Relaxed surfaces of Fe4Ni (Fmmm)

Miller indices refer to the conventional cell with roughly a = 2.9 Å, b = 4.0 Å, c = 19.9 Å. A slab's termination, or an adsorbate's site, needn't be the most stable one. Unless it was free, the lattice is the bulk crystal's, which may come from another functional.

A (115) slab (24 Fe and 6 Ni atoms, net moment 70.5 μB), relaxed in r2SCAN:
30
Lattice="2.4703 0 0 0.5211 11.4888 0 0 0 24.3356" pbc="T T F"
Fe 1.141 0.849 7.098
Fe 0.373 3.232 7.117
Fe 1.939 5.53 7.077
Fe 2.522 10.001 7.104
Ni 0.967 7.759 7.201
Fe 2.007 2.019 9.105
Fe 1.125 4.365 9.13
Ni 2.534 6.591 9.123
Fe 1.755 8.866 9.137
Fe 0.904 11.177 9.112
Fe 0.392 3.122 11.148
Fe 1.047 7.622 11.142
Fe 1.269 0.814 11.153
Ni 2.005 5.374 11.173
Fe 2.653 9.965 11.158
Fe 2.149 1.93 13.194
Ni 1.191 4.178 13.163
Fe 0.333 6.431 13.188
Fe 1.927 8.738 13.183
Fe 1.064 11.076 13.178
Fe 1.441 0.686 15.198
Ni 0.661 2.962 15.213
Fe 2.071 5.187 15.205
Fe 1.189 7.533 15.231
Fe 2.813 9.864 15.224
Ni 2.229 1.793 17.134
Fe 0.352 6.32 17.219
Fe 2.055 8.703 17.238
Fe 1.195 11.04 17.231
Fe 1.257 4.022 17.258

A (001) slab (8 Fe and 2 Ni atoms, net moment 23.3 μB), relaxed in r2SCAN with the first 4 atoms held:
10
Lattice="2.4703 0 0 -0.7025 2.3683 0 0 0 31.9085" pbc="T T F"
Fe 0.884 1.184 12.996
Fe 0 0 14.993
Ni 0.884 1.184 16.916
Fe 0 0 18.839
Ni 0 0 7.1
Fe 0.884 1.184 8.967
Fe 0 0 10.987
Fe 0.884 1.184 20.832
Fe 0 0 22.846
Fe 0.884 1.184 24.816

A (315) slab (48 Fe and 12 Ni atoms, net moment 143.5 μB), relaxed in r2SCAN:
60
Lattice="6.1199 0 0 -2.6346 10.1316 0 0 0 24.3806" pbc="T T F"
Fe 1.274 2.479 7.179
Fe 3.15 4.656 7.191
Fe -1.024 6.73 7.188
Fe 0.952 8.822 7.172
Ni 5.434 0.669 7.273
Ni 3.1 0.896 7.907
Fe -1.468 9.096 7.884
Fe 5.025 2.914 7.955
Fe 0.828 4.91 7.969
Fe 2.748 6.998 7.964
Fe 0.481 7.237 8.943
Ni 0.908 1.099 9.017
Fe 2.759 3.09 8.962
Fe 4.671 5.167 8.962
Fe 2.428 9.25 8.987
Ni 4.681 1.372 9.766
Fe 0.475 3.35 9.849
Fe 0.122 9.535 9.818
Fe 2.39 5.395 9.861
Fe -1.801 7.469 9.851
Fe 4.333 3.543 10.827
Fe 0.128 5.614 10.813
Fe 2.05 7.667 10.812
Fe -2.129 9.703 10.828
Ni 2.46 1.591 10.859
Ni 0.109 1.792 11.647
Fe 2.041 3.8 11.718
Fe 3.974 5.84 11.719
Fe -0.222 7.904 11.713
Fe 1.7 9.98 11.693
Fe 2.076 0.034 12.663
Ni 4.007 2.042 12.734
Fe -0.219 3.985 12.687
Fe 1.704 6.061 12.667
Fe 3.627 8.125 12.662
Ni 1.657 2.243 13.521
Fe 5.903 0.29 13.554
Fe 3.611 4.262 13.552
Fe -0.568 6.298 13.568
Fe 1.353 8.351 13.567
Fe 3.642 0.484 14.531
Fe 3.282 6.496 14.53
Fe -0.908 8.57 14.519
Ni -0.565 2.461 14.615
Fe 1.359 4.43 14.563
Fe 1.358 0.744 15.418
Ni 3.209 2.735 15.364
Fe -0.946 4.715 15.393
Fe 1 6.728 15.438
Fe 2.931 8.798 15.419
Fe 5.212 0.92 16.425
Fe -1.266 6.967 16.416
Fe 0.654 9.055 16.412
Ni 1.016 2.938 16.474
Fe 2.95 4.869 16.497
Ni 4.802 3.164 17.108
Fe 2.842 1.355 17.201
Fe 0.529 5.143 17.208
Fe 2.506 7.235 17.192
Fe -1.668 9.309 17.19

A (010) slab (24 Fe and 6 Ni atoms, net moment 71 μB), relaxed in r2SCAN:
30
Lattice="2.9553 0 0 -1.4776 9.8457 0 0 0 24.038" pbc="T T F"
Fe 1.478 1.916 7.045
Fe 0 7.929 7.045
Fe 0 3.922 7.058
Fe 1.478 5.923 7.058
Ni 0 0 7.222
Fe 0 1.939 9.039
Fe 1.478 3.925 9.018
Fe 0 5.921 9.018
Fe 1.478 7.906 9.039
Ni 1.478 0 9.1
Ni 0 0 11.033
Fe 1.478 1.928 11.029
Fe 0 3.923 11.027
Fe 1.478 5.923 11.027
Fe 0 7.917 11.029
Ni 1.478 0 13.005
Fe 0 1.928 13.009
Fe 1.478 3.923 13.011
Fe 0 5.923 13.011
Fe 1.478 7.917 13.009
Ni 0 0 14.938
Fe 1.478 1.939 14.999
Fe 0 3.925 15.021
Fe 1.478 5.921 15.021
Fe 0 7.906 14.999
Ni 1.478 0 16.816
Fe 0 1.916 16.993
Fe 1.478 3.922 16.98
Fe 0 5.923 16.98
Fe 1.478 7.929 16.993

A (119) slab (28 Fe and 7 Ni atoms, net moment 82.7 μB), relaxed in r2SCAN:
35
Lattice="2.4703 0 0 -0.5441 14.5091 0 0 0 25.779" pbc="T T F"
Fe 0.285 7.983 7.196
Fe 1.725 10.175 7.823
Ni 0.197 4.016 8.228
Fe 0.793 12.447 8.458
Fe 1.796 6.218 8.629
Fe 0.267 0.177 9.073
Fe 0.989 8.467 9.415
Ni 1.535 2.301 9.481
Fe 0.076 10.702 10.071
Fe 1.053 4.553 10.289
Fe 1.6 12.92 10.694
Fe 0.208 6.753 10.981
Ni 1.195 0.57 11.239
Fe 0.212 2.735 11.741
Fe 1.844 8.983 11.702
Fe 0.926 11.193 12.341
Fe 1.923 4.99 12.541
Ni 0 13.362 12.889
Fe 1.091 7.225 13.238
Fe 2.089 1.022 13.438
Fe 0.332 9.48 14.038
Fe 1.17 3.232 14.077
Ni 1.819 11.646 14.54
Fe 0.336 5.462 14.798
Fe 0.871 13.804 15.085
Fe 1.961 7.662 15.49
Fe 0.469 1.513 15.708
Ni 1.479 9.915 16.298
Fe 2.026 3.748 16.364
Fe 0.277 12.038 16.706
Fe 1.218 5.997 17.15
Fe 1.677 14.278 17.321
Ni 0.347 8.199 17.551
Fe 1.289 2.04 17.956
Fe 0.259 4.232 18.582

A (114) slab (40 Fe and 10 Ni atoms, net moment 118.2 μB), relaxed in r2SCAN:
50
Lattice="2.4703 0 0 0.3398 21.8515 0 0 0 24.6135" pbc="T T F"
Fe 2.418 3.449 7.161
Fe 0.893 1.157 7.347
Ni 2.165 20.791 7.635
Fe 0.652 18.558 7.729
Fe 1.572 16.28 7.988
Fe 2.36 13.918 8.177
Fe 0.739 11.587 8.372
Ni 1.641 9.358 8.641
Fe 2.564 7.11 8.66
Fe 1.029 4.845 8.944
Fe 1.777 2.504 9.24
Fe 0.143 0.202 9.469
Ni 1.272 19.794 9.657
Fe 2.324 17.585 9.891
Fe 0.764 15.263 10.087
Fe 1.597 12.931 10.277
Fe 2.432 10.625 10.482
Ni 0.709 8.341 10.623
Fe 1.788 6.144 10.866
Fe 0.221 3.829 11.131
Fe 1.054 1.481 11.369
Fe 2.24 20.999 11.579
Ni 0.71 18.778 11.82
Fe 1.651 16.553 12.039
Fe 2.487 14.217 12.204
Fe 0.867 11.887 12.409
Fe 1.703 9.55 12.574
Ni 0.174 7.326 12.794
Fe 1.114 5.105 13.034
Fe 1.96 2.771 13.244
Fe 0.323 0.423 13.483
Fe 1.566 19.96 13.747
Ni 2.646 17.763 13.991
Fe 0.922 15.479 14.132
Fe 1.757 13.173 14.336
Fe 2.59 10.841 14.526
Fe 1.03 8.518 14.723
Ni 2.082 6.31 14.956
Fe 0.401 4.05 15.144
Fe 1.238 1.749 15.373
Fe 2.325 21.259 15.67
Ni 1.713 16.746 15.972
Fe 0.79 18.994 15.954
Fe 2.615 14.516 16.242
Fe 0.994 12.186 16.436
Fe 1.783 9.824 16.626
Fe 0.232 7.546 16.885
Ni 1.189 5.313 16.979
Fe 2.121 3.095 17.267
Fe 0.596 0.803 17.452

A (137) slab (40 Fe and 10 Ni atoms, net moment 120.1 μB), relaxed in r2SCAN:
50
Lattice="4.8549 0 0 0.2652 10.711 0 0 0 24.9807" pbc="T T F"
Fe 4.803 3.624 7.17
Fe 3.372 5.665 7.322
Fe 0.7 9.704 7.718
Ni 1.969 7.625 7.756
Fe 3.964 1.207 7.94
Fe 2.494 3.284 8.117
Fe 1.08 5.399 8.408
Ni 4.483 7.414 8.509
Fe 3.25 9.463 8.713
Fe 1.657 0.814 8.929
Fe 0.319 2.831 9.32
Fe 3.794 4.858 9.527
Ni 2.488 6.855 9.863
Fe 1.109 8.897 9.887
Fe 4.358 0.279 10.112
Fe 2.977 2.346 10.38
Fe 1.631 4.449 10.651
Ni 0.225 6.483 10.745
Fe 3.791 8.49 11.02
Fe 2.441 10.53 11.223
Fe 0.83 1.872 11.521
Fe 4.325 3.917 11.754
Ni 3.02 5.915 12.034
Fe 1.635 7.966 12.117
Fe 0.29 10.055 12.366
Fe 3.504 1.402 12.615
Fe 2.159 3.492 12.864
Ni 0.774 5.543 12.946
Fe 4.324 7.54 13.227
Fe 2.964 9.586 13.459
Fe 1.353 0.927 13.758
Fe 4.858 2.967 13.961
Ni 3.569 4.975 14.236
Fe 2.163 7.008 14.33
Fe 0.817 9.112 14.601
Fe 4.026 0.468 14.868
Fe 2.685 2.561 15.093
Ni 1.307 4.602 15.117
Fe 4.855 6.6 15.453
Fe 3.476 8.626 15.661
Fe 2.137 10.643 16.052
Fe 0.544 1.994 16.268
Ni 4.166 4.044 16.472
Fe 2.714 6.059 16.572
Fe 1.3 8.174 16.864
Fe 4.686 10.25 17.04
Ni 1.825 3.833 17.224
Fe 3.095 1.754 17.263
Fe 0.422 5.793 17.659
Fe 3.846 7.833 17.81

A (117) slab (48 Fe and 12 Ni atoms, net moment 141.5 μB), relaxed in r2SCAN:
60
Lattice="2.4703 0 0 -0.023 25.7406 0 0 0 25.0103" pbc="T T F"
Ni 2.447 25.686 7.321
Fe 1.752 2.231 7.485
Fe 0.549 15.098 7.473
Fe 0.846 4.518 7.84
Fe 2.006 17.354 7.825
Fe -0.004 6.839 8.219
Fe 1.096 19.689 8.196
Fe 1.508 9.119 8.52
Fe 0.04 21.983 8.569
Ni 1.292 24.128 8.74
Ni 0.525 11.331 8.904
Fe 2.045 13.527 9.122
Fe 0.921 0.757 9.264
Fe 1.258 15.846 9.612
Fe 0.085 3.041 9.659
Fe 1.683 5.328 10.021
Fe 0.365 18.15 9.993
Fe 0.776 7.623 10.371
Fe 1.9 20.425 10.367
Ni 2.258 9.835 10.66
Ni 0.974 22.637 10.681
Fe 0.007 24.862 10.909
Fe 1.382 12.066 10.998
Fe 1.776 1.486 11.431
Fe 0.511 14.336 11.394
Fe 2.117 16.631 11.806
Fe 0.962 3.813 11.859
Fe 0.069 6.094 12.206
Fe 1.221 18.916 12.191
Ni 1.648 8.327 12.506
Ni 0.279 21.133 12.504
Fe 0.705 10.544 12.819
Fe 1.857 23.365 12.805
Fe 2.279 12.828 13.204
Fe 0.964 25.646 13.152
Fe 0.173 2.233 13.58
Fe 1.415 15.123 13.616
Fe 0.544 17.393 14.012
Fe 1.92 4.598 14.101
Ni 0.952 6.822 14.329
Ni 2.139 19.624 14.35
Fe 0.026 9.034 14.643
Fe 1.15 21.836 14.639
Fe 1.561 11.309 15.017
Fe 0.243 24.131 14.989
Fe 1.864 0.678 15.351
Fe 0.668 13.613 15.398
Fe 1.028 2.962 15.747
Fe 2.351 15.933 15.888
Ni 1.401 18.128 16.107
Ni 0.634 5.332 16.27
Fe 1.886 7.477 16.441
Fe 0.419 20.341 16.491
Fe 0.83 9.77 16.814
Fe 1.93 22.62 16.791
Fe 2.391 12.105 17.186
Fe 1.08 24.942 17.17
Fe 0.197 1.488 17.525
Fe 1.377 14.361 17.537
Ni 1.95 3.774 17.689

A (1 1 11) slab (32 Fe and 8 Ni atoms, net moment 94.8 μB), relaxed in r2SCAN:
40
Lattice="2.4703 0 0 0.1584 16.328 0 0 0 25.3527" pbc="T T F"
Fe 0.301 7.07 7.18
Fe 1.609 13.297 7.515
Ni 0.195 3.02 7.844
Fe 1.738 9.223 7.958
Fe 0.429 15.445 8.322
Fe 1.792 5.182 8.442
Fe 0.71 11.373 8.803
Ni 1.532 1.191 8.925
Fe 0.996 7.354 9.425
Fe 2.328 13.513 9.744
Fe 1.052 3.361 9.944
Fe 2.538 9.501 10.286
Ni 1.375 15.619 10.51
Fe 0.208 5.49 10.834
Fe 1.6 11.628 11.133
Fe 0.226 1.403 11.215
Fe 1.834 7.64 11.763
Ni 0.773 13.74 11.982
Fe 1.928 3.574 12.224
Fe 0.887 9.777 12.611
Fe 2.286 15.86 12.741
Fe 1.086 5.735 13.129
Ni 2.4 11.897 13.371
Fe 1.18 1.668 13.589
Fe 0.318 7.905 14.137
Fe 1.572 14.009 14.219
Fe 0.336 3.819 14.519
Ni 1.798 10.018 14.843
Fe 0.635 16.136 15.066
Fe 1.962 5.948 15.408
Fe 0.845 12.123 15.608
Fe 2.018 1.955 15.928
Ni 1.483 8.117 16.428
Fe 2.463 14.263 16.55
Fe 1.223 4.127 16.911
Fe 0.274 10.192 17.031
Fe 1.276 0.086 17.395
Ni 0.349 6.288 17.509
Fe 1.563 12.34 17.838
Fe 0.243 2.239 18.173

A (1 1 15) slab (36 Fe and 9 Ni atoms, net moment 107.9 μB), relaxed in r2SCAN:
45
Lattice="2.4703 0 0 -0.9069 20.3084 0 0 0 23.4063" pbc="T T F"
Ni 0.159 1.606 7.238
Fe 0.274 5.782 7.153
Fe 0.138 9.747 7.193
Fe -0.139 13.711 7.164
Fe -0.603 17.973 7.251
Fe 1.762 3.688 8.115
Fe 1.149 15.764 8.137
Ni 0.607 19.937 8.056
Fe 1.649 7.729 8.275
Fe 1.444 11.718 8.297
Ni 0.402 17.747 9.339
Fe 1.05 1.633 9.352
Fe 0.954 5.667 9.44
Fe 0.778 9.696 9.511
Fe 0.523 13.754 9.451
Fe -0.648 19.782 10.324
Fe 0.181 3.595 10.537
Ni -0.473 15.75 10.459
Fe 0.066 7.645 10.684
Fe -0.129 11.703 10.68
Fe 1.929 1.492 11.64
Fe 1.202 17.742 11.591
Ni 1.405 13.689 11.703
Fe 1.788 5.579 11.766
Fe 1.608 9.637 11.816
Fe 0.469 15.676 12.726
Fe 0.274 19.733 12.722
Fe 1.065 3.475 12.869
Ni 0.812 11.628 12.947
Fe 0.988 7.597 13.082
Fe -0.438 17.682 13.895
Fe 0.292 1.403 13.966
Fe -0.183 13.625 13.955
Fe 0.197 5.437 14.054
Ni -0.062 9.632 14.067
Fe 1.366 15.66 15.109
Fe 1.161 19.649 15.132
Fe 1.955 3.382 15.291
Fe 1.661 11.615 15.269
Ni -0.267 7.442 15.351
Ni 1.087 5.464 16.168
Fe 0.943 9.406 16.156
Fe 0.479 13.667 16.243
Fe 0.201 17.632 16.214
Fe 0.973 1.288 16.253

A (117) slab (24 Fe and 6 Ni atoms, net moment 70.8 μB), relaxed in r2SCAN with the first 12 atoms held:
30
Lattice="2.4703 0 0 -1.2466 12.8703 0 0 0 24.6778" pbc="T T F"
Fe 0.703 7.586 10.361
Ni -0.181 9.82 10.693
Fe -1.065 12.053 11.026
Fe 1.768 1.473 11.406
Fe 0.884 3.771 11.792
Fe 0 6.061 12.173
Ni 1.586 8.294 12.505
Fe 0.703 10.528 12.838
Fe -0.181 12.818 13.218
Fe 0.181 2.245 13.604
Fe 1.768 4.536 13.984
Ni 0.884 6.769 14.317
Ni -1.095 12.798 7.258
Fe 1.715 2.172 7.439
Fe 0.775 4.485 7.788
Fe -0.073 6.834 8.195
Fe 1.415 9.139 8.571
Ni 0.292 11.306 8.805
Fe 0.907 0.73 9.254
Fe 0.031 3.01 9.602
Fe 1.614 5.301 9.972
Fe -0.043 8.997 14.651
Fe -0.931 11.297 15.024
Fe 1.912 0.739 15.399
Fe 1.128 3.064 15.866
Ni 0.184 5.264 16.077
Fe 1.669 7.478 16.461
Fe 0.751 9.765 16.811
Fe -0.099 12.106 17.187
Fe 0.163 1.501 17.529

A (015) slab (32 Fe and 8 Ni atoms, net moment 96 μB), relaxed in r2SCAN:
40
Lattice="2.9553 0 0 0 13.9609 0 0 0 23.9782" pbc="T T F"
Fe 0 8.19 7.083
Fe 0 11.057 7.113
Fe 0 2.82 7.239
Ni 0 5.547 7.213
Fe 0 13.926 7.168
Fe 1.478 9.675 8.418
Fe 1.478 12.51 8.447
Fe 1.478 1.375 8.494
Ni 1.478 4.138 8.483
Fe 1.478 6.879 8.481
Ni 0 2.735 9.903
Fe 0 5.488 9.905
Fe 0 8.31 9.877
Fe 0 11.119 9.873
Fe 0 13.927 9.908
Ni 1.478 1.315 11.271
Fe 1.478 4.078 11.276
Fe 1.478 6.897 11.292
Fe 1.478 9.726 11.281
Fe 1.478 12.537 11.309
Fe 0 2.679 12.669
Fe 0 5.49 12.697
Fe 0 8.319 12.687
Fe 0 11.138 12.702
Ni 0 13.901 12.707
Fe 1.478 1.289 14.07
Fe 1.478 4.098 14.105
Fe 1.478 6.906 14.101
Fe 1.478 9.729 14.073
Ni 1.478 12.481 14.075
Fe 0 2.707 15.531
Fe 0 8.337 15.497
Ni 0 11.079 15.495
Fe 0 13.842 15.484
Fe 0 5.542 15.56
Fe 1.478 12.396 16.739
Fe 1.478 1.29 16.81
Ni 1.478 9.67 16.765
Fe 1.478 4.159 16.865
Fe 1.478 7.026 16.895
